Relaxed surfaces of K9Y3Si12O32F2 (P-1)

Miller indices refer to the conventional cell with roughly a = 6.8 Å, b = 11.3 Å, c = 11.4 Å, alpha = 87.8°, beta = 89.8°, gamma = 80.5°. A slab's termination, or an adsorbate's site, needn't be the most stable one. Unless it was free, the lattice is the bulk crystal's, which may come from another functional.

A (-111) slab (6 F, 27 K, 96 O, 36 Si and 9 Y atoms), relaxed in r2SCAN with the first 87 atoms held:
174
Lattice="13.301 0 0 -4.8869 13.3332 0 0 0 31.5957" pbc="T T F"
Si 3.55 4.501 12.277
O 5.057 4.201 12.713
O 9.725 8.541 12.704
Y 9.383 3.848 12.766
O 7.644 2.283 12.867
K -0.203 5.448 12.872
O 10.302 5.909 12.897
O 5.756 12.261 12.902
O 2.751 12.972 13.033
K 2.247 7.841 13.113
F -2.488 12.548 13.159
Si 2.029 11.54 13.282
O 7.529 9.874 13.367
O -0.381 2.418 13.514
O 2.557 4.565 13.612
K -1.356 10.158 13.563
Y 5.295 10.158 13.563
Si 8.561 8.776 13.844
O 3.061 10.442 13.759
F -0.223 7.769 13.967
K 8.343 12.476 14.013
O 7.839 7.344 14.093
O 5.175 1.074 14.229
O 4.834 8.055 14.224
K 2.378 1.535 14.253
O 7.833 4.7 14.259
O 10.42 2.782 14.413
Y 6.094 3.135 14.359
O 0.865 11.775 14.421
Si 11.927 2.481 14.849
K 9.546 0.202 15.15
Si 7.683 6.063 15.111
Si 3.035 4.643 15.19
O 9.435 9.203 15.158
Si 0.476 13.165 15.202
O 4.176 3.595 15.524
O 3.441 6.195 15.501
K -2.047 6.844 15.516
Si 4.808 7.105 15.484
O 6.084 6.086 15.584
O 12.09 1.131 15.679
O -0.847 3.787 15.729
O 5.47 10.953 15.681
O 1.695 4.312 16.027
O -0.875 12.829 16.023
O 6.555 0.02 16.321
O 6.918 2.677 16.371
O 8.651 6.189 16.369
O 1.531 0.213 16.526
K 2.868 10.297 16.534
O -2.621 10.946 16.548
O 8.037 11.055 16.466
Si 9.314 10.036 16.566
Si 0.344 3.976 16.848
K 9.462 3.605 16.9
O 4.686 7.938 16.892
Si 6.438 11.078 16.939
Si -2.215 12.498 16.86
Si 7.082 1.326 17.201
O 8.588 1.026 17.637
O -0.045 5.366 17.629
Y 12.915 0.673 17.69
K 3.329 2.273 17.796
O 0.533 2.734 17.821
O 9.287 9.086 17.826
O 6.289 12.441 17.791
K 5.778 4.666 18.037
O 6.283 9.797 17.957
F 1.043 9.372 18.083
Si 5.56 8.365 18.206
O -2.24 6.699 18.291
O -1.736 12.576 18.438
O 6.088 1.39 18.536
K 2.176 6.983 18.487
Y 8.826 6.983 18.487
O 6.592 7.267 18.683
Si -1.209 5.601 18.768
F 3.309 4.593 18.891
K -1.426 9.3 18.937
O 11.37 4.169 19.017
O 8.366 4.88 19.148
O 11.364 1.525 19.183
O 3.819 11.232 19.153
K 1.023 11.693 19.178
O 4.397 8.6 19.346
O -4.237 12.94 19.337
Y 4.738 13.293 19.284
O 4.516 12.858 7.963
F 11.929 2.395 8.144
K 0.248 0.543 8.212
O 7.111 11.7 8.524
Si 5.594 11.934 8.765
O 0.036 7.133 8.931
O 4.638 10.551 8.975
K -0.855 4.556 9.074
K 9.836 2.092 9.219
Y 2.897 12.358 9.313
O 1.818 4.289 9.395
O 3.661 8.031 9.44
O 2.309 1.555 9.508
O 0.787 11.77 9.482
O 6.725 5.925 9.647
Y 2.188 6.412 9.674
Si 4.056 9.432 10.062
Si 1.948 2.903 10.231
K 5.829 3.252 10.309
Si 8.112 5.694 10.26
O 5.314 12.605 10.311
Si -0.29 7.762 10.361
O -0.113 9.41 10.438
K 7.631 9.886 10.422
O 2.599 10.247 10.36
Si 0.982 10.581 10.528
O 7.358 0.738 10.594
O 8.667 4.274 10.613
O 8.958 6.954 10.795
O -1.794 7.472 11.005
K 3.732 0.038 11.101
O 0.511 2.773 11.081
O 0.85 7.09 11.275
O 3.088 3.161 11.436
O 3.375 5.839 11.433
O 4.98 9.44 11.377
O 12.105 0.775 11.561
O 11.309 3.381 11.601
Si 5.807 13.287 11.71
O 9.577 1.124 11.937
Si -0.806 2.361 11.904
K 5.655 6.924 11.93
Si 10.202 7.166 11.92
Si 7.954 0.935 12.082
O 0.991 11.135 12.065
Si -2.735 12.668 19.741
Si 11.274 2.862 20.049
O -0.315 6.119 20.036
Si 6.649 1.592 20.112
K 8.226 10.439 20.124
Si 3.926 9.968 20.153
O 9.65 2.765 20.395
K 1.262 3.822 20.368
Si 8.566 3.986 20.443
O 7.576 0.371 20.47
O 7.138 3.089 20.54
O 2.733 0.721 20.594
O 8.956 7.984 20.636
O -2.435 11.448 20.684
O 0.041 10.039 20.771
O 5.205 1.475 20.987
O 2.592 9.517 21.034
O 12.246 2.869 21.285
O -1.794 8.073 21.316
O 5.098 10.199 21.275
Si -0.721 6.858 21.45
O 5.384 12.877 21.362
Si 4.064 0.507 21.451
K 6.544 7.743 21.635
K 12.902 0.337 21.727
O 9.091 4.874 21.696
Si 1.094 9.247 21.706
O 0.713 7.603 21.787
Si 9.919 8.174 21.913
Si 5.737 11.498 22.115
O -1.501 5.729 22.299
Y -1.37 10.532 22.367
O 7.25 11.269 22.405
O -0.659 12.809 22.585
O -3.275 9.588 22.652
K 2.35 12.103 22.812
Si 10.203 5.437 22.866
O 9.67 6.989 23.005
K 10.257 2.175 23.133
O 0.782 9.924 23.129
F 4.792 11.508 23.46
O 10.212 4.452 24.057

A (-111) slab (10 F, 45 K, 160 O, 60 Si and 15 Y atoms), relaxed in r2SCAN with the first 87 atoms held:
290
Lattice="13.301 0 0 -4.8869 13.3332 0 0 0 41.4442" pbc="T T F"
Si 7.082 1.326 17.201
O 8.588 1.026 17.637
O -0.045 5.366 17.629
Y 12.915 0.673 17.69
K 3.329 2.273 17.796
O 0.533 2.734 17.821
O 9.287 9.086 17.826
O 6.289 12.441 17.791
K 5.778 4.666 18.037
O 6.283 9.797 17.957
F 1.043 9.372 18.083
Si 5.56 8.365 18.206
O -2.24 6.699 18.291
O -1.736 12.576 18.438
O 6.088 1.39 18.536
K 2.176 6.983 18.487
Y 8.826 6.983 18.487
O 6.592 7.267 18.683
Si -1.209 5.601 18.768
F 3.309 4.593 18.891
K -1.426 9.3 18.937
O 11.37 4.169 19.017
O 8.366 4.88 19.148
O 11.364 1.525 19.183
O 3.819 11.232 19.153
K 1.023 11.693 19.178
O 4.397 8.6 19.346
O -4.237 12.94 19.337
Y 4.738 13.293 19.284
Si -2.73 12.64 19.773
Si 11.214 2.888 20.035
Si 6.567 1.468 20.114
O -0.335 6.028 20.082
Si 4.008 9.99 20.126
K 8.191 10.361 20.074
O 7.707 0.42 20.449
O 6.972 3.02 20.426
K 1.484 3.669 20.44
Si 8.339 3.93 20.408
O 9.616 2.911 20.508
O 9.001 7.777 20.605
O -2.566 11.289 20.603
O 2.684 0.612 20.653
O 2.657 9.654 20.948
O 5.226 1.137 20.951
O 5.199 10.178 21.246
O 12.182 3.013 21.294
O 5.563 12.835 21.296
O -1.733 7.88 21.39
O 0.176 10.371 21.45
Si -0.456 6.861 21.491
K 6.399 7.122 21.458
O 0.911 7.771 21.473
K 12.993 0.43 21.824
Si 3.875 0.8 21.772
O 8.218 4.763 21.816
Si 1.316 9.323 21.784
Si 9.97 7.903 21.863
Si 5.726 11.484 22.126
O 3.486 2.19 22.553
Y -1.742 10.831 22.615
O 7.233 11.184 22.562
O 9.82 9.266 22.715
K 1.973 12.431 22.721
O -0.823 12.892 22.745
O -0.483 5.911 22.75
O 9.814 6.622 22.881
K 9.309 1.49 22.962
F 4.574 6.197 23.007
Si 9.091 5.19 23.13
O 1.291 3.524 23.215
Y -0.943 3.808 23.411
K 5.707 3.808 23.411
O 1.795 9.401 23.363
O 4.732 11.548 23.46
O 10.123 4.092 23.608
Si 2.323 2.426 23.693
F 6.84 1.418 23.816
O 1.6 0.994 23.941
K 2.105 6.125 23.861
O 11.897 1.705 24.072
O 7.35 8.057 24.077
K 4.554 8.518 24.102
O -3.293 11.683 24.108
Y 8.269 10.118 24.208
O 7.928 5.425 24.27
O -0.705 9.765 24.261
O 4.514 12.867 8.018
F 11.938 2.425 8.094
K 0.216 0.569 8.322
O 7.079 11.756 8.721
Si 5.542 11.932 8.863
O 0.133 7.036 9.014
O 4.621 10.529 8.984
K 9.807 2.129 9.106
K -0.83 4.554 9.08
O 2.422 1.587 9.443
Y 2.869 12.446 9.377
O 1.863 4.302 9.48
O 3.658 8.023 9.555
O 0.759 11.888 9.644
O 6.68 5.861 9.773
Y 2.182 6.427 9.839
Si 4.019 9.464 10.105
Si 2.006 2.88 10.232
O -0.148 9.439 10.21
K 5.787 3.284 10.347
Si 8.111 5.674 10.299
O 7.469 1.019 10.364
Si -0.272 7.795 10.36
K 7.645 9.795 10.409
O 2.558 10.29 10.374
O 5.118 12.578 10.419
Si 0.931 10.576 10.542
O 8.762 4.284 10.589
O 8.946 6.978 10.744
O -1.804 7.5 10.886
K -1.289 13.194 10.916
O 0.552 2.629 11.019
O 12.002 0.772 11.408
O 0.831 7.285 11.415
O 4.96 9.505 11.403
O 3.09 3.095 11.509
O 11.386 3.38 11.584
O 3.189 5.802 11.66
Si -0.786 2.29 11.829
Si 10.229 7.16 11.826
Si 5.73 13.306 11.752
Si 7.847 1.071 11.933
K 5.518 6.934 11.923
O 9.498 1.148 12.081
O 0.821 10.908 12.144
Si 3.484 4.423 12.396
O 2.474 12.977 12.576
O 7.435 2.407 12.701
Y 9.498 3.783 12.742
O 9.811 8.52 12.651
O 5.03 4.295 12.797
O 10.371 5.883 12.756
O 5.881 12.325 12.978
F -2.543 12.464 13.034
K -0.13 5.437 13.06
O 7.547 9.818 13.233
Si 1.901 11.572 13.195
O -0.373 2.237 13.438
K 2.156 7.985 13.463
Y 5.309 10.225 13.519
O 3.079 10.625 13.66
O 2.532 4.349 13.762
Si 8.601 8.759 13.758
K -1.37 10.208 13.819
O 7.911 7.312 14.006
K 8.381 12.466 14.017
K 2.459 1.471 14.077
O 7.927 4.685 14.238
O 4.869 8.16 14.248
O 5.195 1.156 14.321
F -0.278 7.819 14.276
O 10.515 2.902 14.447
Y 6.098 3.21 14.393
O 0.905 11.855 14.452
Si 12.018 2.478 14.809
Si 7.732 6.065 15.058
O 9.408 9.218 15.115
K 9.604 0.226 15.184
Si 0.471 13.214 15.238
Si 3.105 4.638 15.276
O 3.488 6.227 15.379
O 6.125 6.106 15.5
Si 4.852 7.135 15.45
O -0.616 3.782 15.597
K -2.101 6.79 15.558
O 12.082 1.158 15.697
O 4.291 3.669 15.669
O 5.465 10.964 15.675
O -0.893 12.814 16.008
O 1.843 4.403 16.239
O 6.543 0.01 16.368
O 6.966 2.675 16.365
O 8.654 6.212 16.351
O 1.52 0.205 16.515
Si 9.301 10.022 16.549
K 2.856 10.374 16.52
O -2.633 10.94 16.536
O 8.028 11.045 16.457
K 9.465 3.604 16.907
Si 0.418 3.991 16.861
O 4.703 7.907 16.891
Si 6.433 11.077 16.936
Si -2.228 12.495 16.861
Si 0.789 9.43 24.684
O 3.181 2.884 25.009
Si 7.46 6.804 25.043
K -1.611 7.171 25.037
Si 5.215 11.612 25.033
Si -3.455 13.043 24.969
K 4.954 0.448 25.332
Si 11.859 0.748 25.336
O 5.599 13.169 25.346
O 6.363 10.572 25.363
O 8.24 13.057 25.419
O -0.788 4.54 25.538
O 0.905 8.054 25.48
O 6.019 6.359 25.611
O 1.333 10.709 25.581
O 3.889 11.228 25.873
O 3.581 7.102 26.199
O 9.124 9.618 26.213
O -2.509 13.154 26.239
K 10.019 3.756 26.272
O 1.75 4.68 26.394
O 8.388 7.057 26.388
Si 3.016 3.639 26.458
O 4.385 4.549 26.538
Si 4.765 6.132 26.573
Si 2.536 10.859 26.683
O 11.705 1.558 26.758
Si 0.135 4.655 26.831
K -1.661 10.569 26.783
Si 9.162 8.333 27.149
Y 1.727 7.513 27.446
F 8.079 2.837 27.475
O -2.684 7.815 27.548
O 2.157 12.236 27.483
K 5.497 9.3 27.584
O 2.723 9.583 27.612
O 2.986 2.639 27.67
O -0.07 6.003 27.686
O -0.024 3.39 27.852
O 4.741 0.136 28.056
Si 12.564 1.951 28.109
O 5.35 6.458 28.093
K 7.974 11.65 28.057
K 9.241 0.552 28.165
Y 2.515 0.564 28.415
K 5.69 2.699 28.437
O 0.306 0.84 28.498
K 8.121 5.152 28.615
O 8.319 8.721 28.562
Si 0.954 12.469 28.579
F 5.389 11.499 28.778
O 0.265 8.317 28.882
O 0.391 10.999 28.951
O -2.654 11.754 29.022
O 11.388 2.206 29.228
O 2.873 6.54 29.153
Y -1.597 6.885 29.25
O 10.681 4.802 29.332
Si 4.407 6.296 29.431
Si 0.204 9.615 29.838
O 1.831 13.102 29.814
K 1.884 3.936 29.978
Si 8.846 8.681 30.133
Si 11.016 3.488 30.184
O 4.797 4.973 30.201
O -1.435 9.576 30.161
K 3.387 10.733 30.191
Si -2.426 10.887 30.33
O 2.823 1.532 30.432
O 7.302 3.442 30.407
O 9.708 7.39 30.41
O 4.983 7.614 30.398
O 9.432 10.108 30.654
O 7.386 8.561 30.993
O 1.132 9.557 31.109
O 5.364 1.687 31.175
O 9.801 2.957 31.165
O -1.016 3.782 31.18
Si 6.419 0.437 31.271
O -0.765 6.459 31.274
Si 6.314 7.446 31.253
Si 8.225 2.729 31.535
O -1.746 11.719 31.538
K 1.879 7.151 31.562
O 7.864 1.093 31.653
Si 3.757 1.735 31.696
Y 5.772 4.053 31.913
Si -0.506 5.084 32.064
O 0.797 12.651 32.162
O 6.504 6.29 32.26
O 3.781 3.187 32.405
K 9.341 5.642 32.483
O 0.97 4.868 32.56
Si -0.776 12.367 32.745
O 3.542 0.594 32.851
O 7.722 3.467 32.877
K -0.838 9.153 32.963
F -1.55 5.101 33.335
K 1.656 2.811 33.841
O -0.789 11.446 33.987

A (01-1) slab (8 F, 36 K, 128 O, 48 Si and 12 Y atoms), relaxed in r2SCAN with the first 110 atoms held:
232
Lattice="13.6822 0 0 -1.8947 16.3076 0 0 0 31.216" pbc="T T F"
O -1.25 15.282 12.222
O 5.591 15.282 12.222
O 6.409 1.867 12.406
O 13.25 1.867 12.406
K 4.532 11.232 12.439
K 11.373 11.232 12.439
O 2.883 15.096 12.388
O 9.724 15.096 12.388
Si 0.878 6.495 12.534
Si 7.719 6.495 12.534
O 2.162 2.494 12.637
O 9.003 2.494 12.637
K 4.23 7.743 12.727
K 11.071 7.743 12.727
O 2.264 5.77 12.762
O 9.105 5.77 12.762
O 0.989 8.09 12.92
O 7.83 8.09 12.92
O 0.755 10.669 12.946
O 7.596 10.669 12.946
Si 0.815 2.184 13.428
Si 7.656 2.184 13.428
O 2.166 12.77 13.425
O 9.007 12.77 13.425
O -0.32 5.975 13.516
O 6.521 5.975 13.516
O 4.622 4.092 13.59
O 11.463 4.092 13.59
O -0.497 12.826 13.782
O 6.344 12.826 13.782
Si 2.584 14.33 13.831
Si 9.425 14.33 13.831
Si 0.819 11.954 13.92
Si 7.66 11.954 13.92
K 4.161 1.387 14.183
K 11.002 1.387 14.183
Si 5.956 4.619 14.248
Si 12.797 4.619 14.248
O 0.319 3.512 14.306
O 7.16 3.512 14.306
F 4.831 9.598 14.395
F 11.672 9.598 14.395
Y -0.862 14.992 14.43
Y 5.979 14.992 14.43
O 0.911 0.995 14.516
O 7.752 0.995 14.516
O 1.353 15.08 14.518
O 8.194 15.08 14.518
O 3.893 14.294 14.74
O 10.734 14.294 14.74
K 2.587 4.858 15.391
K 9.428 4.858 15.391
O 1.105 11.411 15.435
O 7.947 11.411 15.435
K -0.025 8.276 15.608
K 6.816 8.276 15.608
O 5.686 5.141 15.781
O 12.527 5.141 15.781
K 4.205 11.694 15.825
K 11.046 11.694 15.825
O 2.899 2.259 16.476
O 9.74 2.259 16.476
O 5.439 1.472 16.698
O 12.28 1.472 16.698
O -0.961 15.558 16.7
O 5.88 15.558 16.7
Y 0.812 1.56 16.786
Y 7.653 1.56 16.786
F 1.96 6.955 16.821
F 8.801 6.955 16.821
O -0.369 13.04 16.91
O 6.472 13.04 16.91
Si 0.835 11.934 16.968
Si 7.676 11.934 16.968
K 2.63 15.165 17.033
K 9.471 15.165 17.033
Si 5.973 4.599 17.296
Si 12.814 4.599 17.296
Si 4.207 2.223 17.385
Si 11.049 2.223 17.385
O 0.447 3.727 17.434
O 7.288 3.727 17.434
O 2.169 12.461 17.626
O 9.01 12.461 17.626
O 0.271 10.578 17.7
O 7.112 10.578 17.7
O 4.626 3.782 17.791
O 11.467 3.782 17.791
Si -0.864 14.369 17.788
Si 5.977 14.369 17.788
O 6.036 5.884 18.27
O 12.878 5.884 18.27
O 5.802 8.463 18.296
O 12.644 8.463 18.296
K 2.562 8.81 18.489
K 9.403 8.81 18.489
O 4.527 10.783 18.454
O 11.368 10.783 18.454
O 4.629 14.059 18.579
O 11.47 14.059 18.579
Si -0.928 10.058 18.682
Si 5.913 10.058 18.682
O 3.908 1.457 18.828
O 10.749 1.457 18.828
K 2.259 5.321 18.777
K 9.1 5.321 18.777
O 0.383 14.686 18.81
O 7.224 14.686 18.81
O 1.201 1.271 18.994
O 8.042 1.271 18.994
K 11.132 15.701 7.918
O 10.261 13.357 7.977
O 3.355 13.52 8.038
K 2.723 15.881 7.951
K 7.667 12.794 8.146
F 10.718 0.635 8.207
K 10.98 3.001 8.176
K 0.683 12.98 8.55
F 0.288 15.601 8.524
O 0.98 10.141 8.638
O 7.826 10.128 8.62
O 12.71 7.346 8.881
O 5.895 7.376 8.906
O 3.563 9.323 8.898
O 10.402 9.336 8.908
O 5.289 11.804 9.048
O -0.445 4.744 9.091
O 6.434 4.779 9.099
K 2.664 6.92 9.113
Y -1.094 9.605 9.111
Y 5.732 9.633 9.104
K 9.39 6.986 9.177
O 12.115 11.742 9.232
Si 3.957 12.705 9.246
Si 10.782 12.652 9.285
Si 2.334 10.16 9.495
Si 9.164 10.155 9.505
Si 0.704 3.804 9.639
Si 7.531 3.779 9.609
O 9.034 4.134 9.674
O 2.172 4.227 9.77
O 0.233 2.31 9.877
O 7.068 2.299 9.899
Si 5.935 6.191 9.941
Si 12.753 6.181 9.936
O 2.787 11.684 9.891
O 9.57 11.687 9.928
O 5.838 0.084 10.441
O 12.686 0.114 10.484
O 4.245 13.731 10.537
O 11.044 13.787 10.485
K 9.638 0.148 10.636
O 4.49 2.386 10.699
O 11.377 2.471 10.697
O 4.616 5.805 10.747
O 11.411 5.779 10.703
K 2.598 0.159 10.911
Si 5.868 1.649 10.897
Si 12.727 1.675 10.897
O 0.355 6.3 10.985
O 7.24 6.308 10.978
O 2.005 9.418 10.97
O 8.829 9.392 10.964
O -0.706 9.3 11.233
O 6.125 9.331 11.23
Si 4.237 15.06 11.435
Si 11.073 15.076 11.44
Y 3.467 4.107 11.723
Y 10.279 4.122 11.765
Si 0.713 9.404 11.967
Si 7.543 9.405 11.969
Si -0.751 7.148 19.247
Si 6.079 7.148 19.249
Y 3.325 12.446 19.493
Y 10.194 12.431 19.451
Si 2.554 1.492 19.781
Si 9.401 1.477 19.776
O 0.666 7.222 19.986
O 7.498 7.252 19.982
O 4.787 7.135 20.245
O -0.448 10.245 20.238
O 6.436 10.253 20.231
K 6.088 0.086 20.305
O 11.644 7.161 20.252
Si 0.924 14.904 20.319
Si 7.746 14.878 20.319
O 2.176 10.748 20.469
O 9.063 10.773 20.513
O 9.096 14.082 20.519
O 2.301 14.167 20.517
K 12.73 0.097 20.58
O 9.683 0.131 20.732
O 2.546 2.822 20.679
O 9.429 2.765 20.731
O 2.848 0.161 20.774
O 4.004 4.869 21.325
O 10.904 4.866 21.288
Si 0.856 10.362 21.275
Si 7.721 10.371 21.28
O 6.558 14.243 21.339
O -0.276 14.254 21.317
O 4.619 12.326 21.446
O 11.439 12.419 21.541
Si 6.088 12.749 21.577
Si -0.739 12.774 21.607
Si 4.458 6.393 21.721
Si 11.31 6.398 21.711
Si 9.691 3.901 21.93
Si 2.834 3.847 21.97
O 8.359 4.811 21.984
K 11.084 9.567 22.039
Y 1.059 6.92 22.112
Y 7.885 6.947 22.105
K 4.127 9.632 22.103
O 0.358 11.774 22.117
O 7.236 11.809 22.125
O 1.502 4.748 22.168
O 3.228 7.23 22.318
O 10.071 7.217 22.308
O 0.896 9.177 22.31
O 7.764 9.207 22.335
O 5.811 6.412 22.578
O 12.648 6.425 22.596
F 6.504 0.951 22.692
K 6.109 3.573 22.666
K 9.494 13.552 23.04
F 9.756 15.918 23.008
K 12.807 3.758 23.07
O 3.437 3.033 23.178
O 10.212 3.196 23.239
K 4.069 0.672 23.265
K 9.341 0.852 23.298

A (11-1) slab (4 F, 18 K, 64 O, 24 Si and 6 Y atoms), relaxed in r2SCAN with the first 52 atoms held:
116
Lattice="12.2674 0 0 -2.3591 13.0901 0 0 0 28.664" pbc="T T F"
O 3.36 12.507 12.19
O 0.673 12.854 12.196
O 8.727 4.282 12.436
O 10.304 6.334 12.368
Y -0.735 11.025 12.364
O 1.5 4.849 12.461
O 4.575 1.819 12.56
O 11.293 3.929 12.624
O 1.015 2.221 12.683
O 4.102 4.419 12.697
O -1.592 8.922 12.663
Si 4.466 0.174 12.815
Si 7.884 2.948 12.903
Si 10.075 4.92 13.118
Si 0.569 3.671 13.18
K 3.51 9.889 13.218
K 7.764 10.025 13.243
O 6.431 3.574 13.315
Si 4.848 3.165 13.45
K 10.987 0.834 13.45
K 0.92 7.548 13.609
O 6.291 12.389 13.711
F 7.558 7.479 13.796
O 10.032 11.592 13.902
O 0.706 10.351 13.97
O 8.628 2.348 14.215
O 4.405 0.005 14.449
O 9.968 5.092 14.694
O 0.642 3.851 14.762
F 3.116 7.964 14.868
O 4.382 3.054 14.953
K 9.754 7.895 15.056
K 2.046 1.519 15.214
Si 5.826 12.278 15.214
O 4.242 11.869 15.349
K 2.909 5.418 15.421
K 7.164 5.554 15.446
Si 0.598 10.523 15.546
Si 10.105 11.772 15.484
Si 8.567 2.178 15.849
Si 2.789 12.495 15.761
O 12.018 0.132 15.981
O -0.002 6.521 16.001
O 6.572 11.024 15.967
O -0.619 11.514 16.04
O 8.458 0.534 16.104
O 9.173 10.594 16.203
O 1.947 11.161 16.228
Y 11.409 4.418 16.3
O 0.37 9.109 16.296
O 10 2.589 16.468
O 7.314 2.936 16.474
K 6.324 7.314 7.904
O 8.484 8.819 8.147
K 2.901 10.003 8.079
K 3.235 5.162 8.18
O 0.766 8.79 8.434
F 5.683 4.884 8.63
O 3.728 7.561 8.7
Si 8.42 9.06 9.667
O 4.914 10.919 9.794
Si 0.553 8.779 9.977
K 5.999 3.037 10.153
Si 3.353 7.59 10.233
O 6.862 9.007 10.207
O 9.056 10.571 10.228
Si 8.979 12.106 10.548
O 2.787 3.367 10.607
O -0.506 7.632 10.591
O 9.115 7.993 10.706
Si 5.468 9.718 10.7
O 0.173 10.194 10.681
O 3.277 6.01 10.811
O 1.995 8.302 10.758
O -1.897 12.823 10.82
O 7.655 12.829 10.882
Y 2.048 1.376 11.132
O 4.552 8.372 11.053
Si 2.894 4.663 11.6
Si 10.49 7.76 11.576
Y 5.449 12.536 11.623
K 6.841 6.574 11.68
O 7.746 1.813 11.789
O 5.711 10.415 12.124
O 4.962 5.028 16.54
O 5.287 0.54 16.875
Y 5.224 2.907 17.041
K 3.833 8.869 16.984
Si 0.184 7.683 17.088
Si 7.779 10.78 17.064
Y 10.985 0.977 17.532
O 6.122 7.071 17.611
O 0.303 2.62 17.844
O 3.019 2.614 17.782
O 8.679 7.141 17.906
O 7.397 9.433 17.853
O 10.5 5.249 17.983
Si 5.206 5.725 17.964
O 1.559 7.45 17.958
Si 1.695 3.337 18.116
O -1.088 7.811 18.073
O 7.887 12.076 18.057
O 1.617 4.872 18.436
Si 7.321 7.853 18.431
O 3.811 6.436 18.457
K 4.674 12.406 18.511
Si 10.121 6.664 18.687
O 5.76 4.524 18.87
Si 2.254 6.383 18.997
O 6.945 7.882 19.964
F 4.99 10.559 20.034
O 9.907 6.653 20.23
O 2.19 6.624 20.517
K 7.438 10.281 20.484
K 7.773 5.439 20.585
K 4.35 8.129 20.76

A (11-1) slab (6 F, 27 K, 96 O, 36 Si and 9 Y atoms), relaxed in r2SCAN with the first 50 atoms held:
174
Lattice="12.2674 0 0 -2.3591 13.0901 0 0 0 34.1024" pbc="T T F"
O 4.382 3.054 14.953
K 9.754 7.895 15.056
K 2.046 1.519 15.214
Si 5.826 12.278 15.214
O 4.242 11.869 15.349
K 2.909 5.418 15.421
K 7.164 5.554 15.446
Si 0.598 10.523 15.546
Si 10.105 11.772 15.484
Si 8.567 2.178 15.849
Si 2.789 12.495 15.761
O 12.018 0.132 15.981
O -0.002 6.521 16.001
O 6.572 11.024 15.967
O -0.619 11.514 16.04
O 8.458 0.534 16.104
O 9.173 10.594 16.203
O 1.947 11.161 16.228
Y 11.409 4.418 16.3
O 0.37 9.109 16.296
O 10 2.589 16.468
O 7.314 2.936 16.474
O 5.207 0.464 16.933
Si 0.124 7.703 17.049
Y 5.13 2.721 17.051
K 3.951 9.266 17.051
Si 7.777 10.829 17.053
O 5.053 4.977 17.17
O 2.947 2.505 17.628
O 0.26 2.853 17.634
Y 11.119 1.023 17.803
O 7.531 9.423 17.807
O 5.954 7.37 17.874
O -1.272 7.938 17.899
O 1.802 4.907 17.999
O 10.51 5.309 18.121
O 8.52 7.017 18.062
O 1.33 7.508 18.135
O 7.903 12.011 18.101
Si 1.694 3.263 18.254
Si 5.112 6.036 18.341
Si 10.064 6.76 18.619
Si 7.303 8.008 18.556
K 7.351 0.024 18.682
K 0.737 12.978 18.657
O 3.659 6.662 18.753
K 8.214 3.922 18.888
Si 2.076 6.254 18.888
K -1.853 10.637 19.047
O 5.878 2.388 19.149
F 4.168 6.271 6.107
K 2.119 7.652 6.708
K 5.826 8.023 7.158
K 3.861 4.958 8.132
O 7.951 8.913 8.207
O 0.839 8.647 8.553
O 3.769 7.515 8.702
K 2.575 10.902 9.486
Si 8.359 9.088 9.686
O 9.221 10.537 10.029
O 5.091 10.807 10.03
Si 0.687 8.618 10.109
Si 3.5 7.492 10.247
O 9.309 7.92 10.349
O 2.724 3.333 10.53
Si 9.056 12.018 10.551
O 3.419 5.901 10.73
O -0.366 7.526 10.794
O 2.151 8.193 10.848
O 7.125 9.111 10.773
O 0.404 10.069 10.775
O -1.844 12.778 10.789
Si 5.583 9.634 11.014
O 7.699 12.602 10.996
O 4.727 8.209 11.079
Y 2.04 1.39 11.24
Si 2.912 4.592 11.525
Si 10.448 7.731 11.493
Y 5.486 12.469 11.728
O 7.901 1.632 11.791
K 7.049 6.514 11.766
O 3.28 12.504 12.075
O 0.619 12.782 12.206
O 10.09 6.361 12.311
O 8.666 4.205 12.432
O 1.528 4.867 12.373
Y -0.695 10.875 12.388
O 5.545 10.306 12.467
O 4.297 1.768 12.558
O 11.287 4.017 12.628
O 10.477 8.941 12.552
O 0.952 2.265 12.736
O 4.062 4.342 12.662
Si 4.432 0.122 12.802
Si 7.889 2.803 12.846
Si 9.997 4.927 13.077
O 6.385 3.35 13.217
Si 0.543 3.786 13.16
K 3.229 9.719 13.268
K 10.853 0.937 13.429
Si 4.798 3.103 13.423
K 0.849 7.424 13.523
K 7.816 9.975 13.506
O 6.35 12.502 13.747
O 10.056 11.625 13.885
F 7.539 7.498 13.999
O 0.68 10.313 13.977
O 8.635 2.359 14.228
O 2.049 13.056 14.425
O 0.676 3.94 14.737
O 9.952 5.112 14.665
F 2.966 7.902 14.973
F 4.935 10.63 19.129
O 0.309 0.33 19.438
O 9.585 1.502 19.366
O 5.853 5.475 19.677
O 1.626 3.083 19.874
O 7.222 8.219 20.126
F 0.363 11.034 20.104
O 10.113 6.906 20.218
O 1.551 6.03 20.355
K 0.085 8.557 20.596
K 7.052 11.107 20.579
Si 5.462 2.339 20.68
K -0.593 4.504 20.674
K 4.672 8.812 20.834
Si 9.717 1.655 20.943
O 3.875 2.091 20.885
Si 0.263 0.515 21.025
Si 2.372 2.638 21.256
Si 5.828 5.319 21.301
O 6.199 1.099 21.441
O 9.309 3.176 21.366
O 11.241 1.424 21.474
O 5.964 3.673 21.544
O 2.356 8.226 21.635
O 9.691 9.59 21.551
O 8.732 0.575 21.729
O 1.595 1.236 21.67
Y 8.597 7.657 21.715
O -2.189 12.171 21.792
O 7.282 5.75 21.896
O 4.621 6.027 22.028
O 2.36 3.809 22.312
K 0.852 12.018 22.336
Y 2.415 6.063 22.375
Si 7.348 0.849 22.577
Si 9.72 10.8 22.609
Y 8.22 4.052 22.862
O 3.174 10.323 23.024
O 0.202 5.929 23.106
Si 2.318 8.898 23.089
O 9.745 5.754 23.313
O 7.497 8.462 23.328
O 0.776 9.421 23.33
O 5.75 10.339 23.254
O 8.267 11.006 23.308
O 4.482 12.63 23.372
O 7.536 2.108 23.573
Si -1.154 6.514 23.552
O -1.408 10.612 23.753
Si 4.401 11.04 23.855
Si 7.214 9.914 23.994
O 2.81 7.725 24.072
O -1.32 7.995 24.073
Si -0.458 9.443 24.417
K 5.326 7.629 24.616
O 4.132 11.016 25.401
O 7.062 9.884 25.549
O -0.05 9.618 25.896
K 6.399 0.483 25.97
K 2.075 10.508 26.944
K 5.783 10.879 27.394
F 3.733 12.261 27.995
